Relaxed surfaces of Rh2GaAs (Pmn21)

Miller indices refer to the conventional cell with roughly a = 3.2 Å, b = 5.7 Å, c = 6.5 Å. A slab's termination, or an adsorbate's site, needn't be the most stable one. Unless it was free, the lattice is the bulk crystal's, which may come from another functional.

A (101) slab (8 As, 8 Ga and 16 Rh atoms), relaxed in r2SCAN with the first 12 atoms held:
32
Lattice="5.726 0 0 0 7.26 0 0 0 24.8782" pbc="T T F"
Rh 1.458 1.897 10.85
Rh 4.268 5.527 10.85
Rh 4.222 2.447 11.126
Rh 1.504 6.077 11.126
Ga 5.434 0.35 11.894
Ga 0.292 3.98 11.894
As 2.485 2.528 12.985
As 3.241 6.158 12.985
Rh 1.458 0.44 13.757
Rh 4.268 4.07 13.757
Rh 4.222 0.991 14.033
Rh 1.504 4.621 14.033
As 3.228 1.876 7.171
As 2.498 5.506 7.171
Rh 1.458 3.401 8.071
Rh 4.268 7.031 8.071
Rh 1.584 0.356 8.301
Rh 4.142 3.986 8.301
Ga 5.412 1.866 8.902
Ga 0.314 5.496 8.902
As 3.224 0.367 10.105
As 2.502 3.997 10.105
Ga 0.277 2.525 14.784
Ga 5.449 6.155 14.784
As 2.544 0.843 16.016
As 3.182 4.473 16.016
Rh 4.319 2.388 16.643
Rh 1.407 6.018 16.643
Rh 1.482 2.931 16.853
Rh 4.243 6.561 16.853
Ga 0.297 0.842 17.493
Ga 5.429 4.472 17.493

A (011) slab (6 As, 6 Ga and 12 Rh atoms), relaxed in r2SCAN with the first 10 atoms held:
24
Lattice="3.2516 0 0 0 8.6557 0 0 0 26.1138" pbc="T T F"
Ga 1.626 7.466 10.356
As 0 0.868 11.464
Ga 0 4.646 12.065
Rh 1.626 2.696 12.168
Rh 0 7.12 12.278
Rh 0 0.754 13.942
Rh 1.626 5.117 13.983
As 1.626 7.591 14.179
Ga 1.626 2.598 14.65
As 0 4.656 15.758
As 0 5.568 7.231
Ga 0 0.682 7.834
Rh 1.626 7.348 7.892
Rh 0 3.23 8.128
Rh 1.626 1.301 9.68
Rh 0 5.645 9.665
As 1.626 3.767 9.817
Rh 1.626 6.48 16.41
Ga 0 8.455 16.37
Rh 0 2.289 16.587
Rh 1.626 0.304 18.139
Rh 0 4.61 18.235
As 1.626 2.762 18.433
Ga 1.626 6.578 18.85

A (001) slab (6 As, 6 Ga and 12 Rh atoms), relaxed in r2SCAN with the first 12 atoms held:
24
Lattice="3.2516 0 0 0 5.726 0 0 0 33.0033" pbc="T T F"
Rh 1.626 4.222 11.946
As 0 2.485 12.851
Ga 1.626 0.292 13.661
Rh 0 4.268 14.576
Rh 0 1.504 15.192
As 1.626 3.241 16.097
Ga 0 5.434 16.907
Rh 1.626 1.458 17.822
Rh 1.626 4.222 18.437
As 0 2.485 19.342
Ga 1.626 0.292 20.152
Rh 0 4.268 21.067
Ga 1.626 0.296 7.443
Rh 0 4.336 8.176
Rh 0 1.596 8.742
As 1.626 3.246 9.617
Ga 0 5.472 10.449
Rh 1.626 1.474 11.332
Rh 0 1.518 21.662
As 1.626 3.199 22.573
Ga 0 5.499 23.358
Rh 1.626 1.498 24.339
Rh 1.626 4.243 24.795
As 0 2.643 25.753

A (100) slab (8 As, 8 Ga and 16 Rh atoms), relaxed in r2SCAN:
32
Lattice="5.726 0 0 0 6.4911 0 0 0 25.7207" pbc="T T F"
As 3.171 2.912 7.017
Ga 0.263 0.24 7.259
Rh 1.401 4.516 7.378
Rh 4.196 5.044 7.384
Rh 4.274 1.376 8.659
Rh 1.532 1.887 8.684
As 2.528 6.093 8.73
Ga 5.431 3.587 8.878
Ga 0.266 0.497 10.418
As 3.197 2.831 10.399
Rh 1.46 4.607 10.424
Rh 4.23 5.232 10.421
Ga 5.426 3.675 12.027
As 2.503 6.129 12.029
Rh 4.27 1.361 12.083
Rh 1.509 1.968 12.078
Rh 1.456 4.607 13.637
Rh 4.216 5.214 13.642
Ga 0.3 0.429 13.694
As 3.223 2.883 13.692
Rh 4.266 1.362 15.296
Rh 1.496 1.987 15.3
Ga 5.46 3.742 15.303
As 2.529 6.077 15.322
Ga 0.295 0.341 16.843
As 3.198 2.848 16.991
Rh 4.194 5.132 17.036
Rh 1.452 4.621 17.061
Rh 4.325 1.27 18.342
Rh 1.53 1.799 18.337
Ga 5.462 3.485 18.462
As 2.555 6.157 18.703
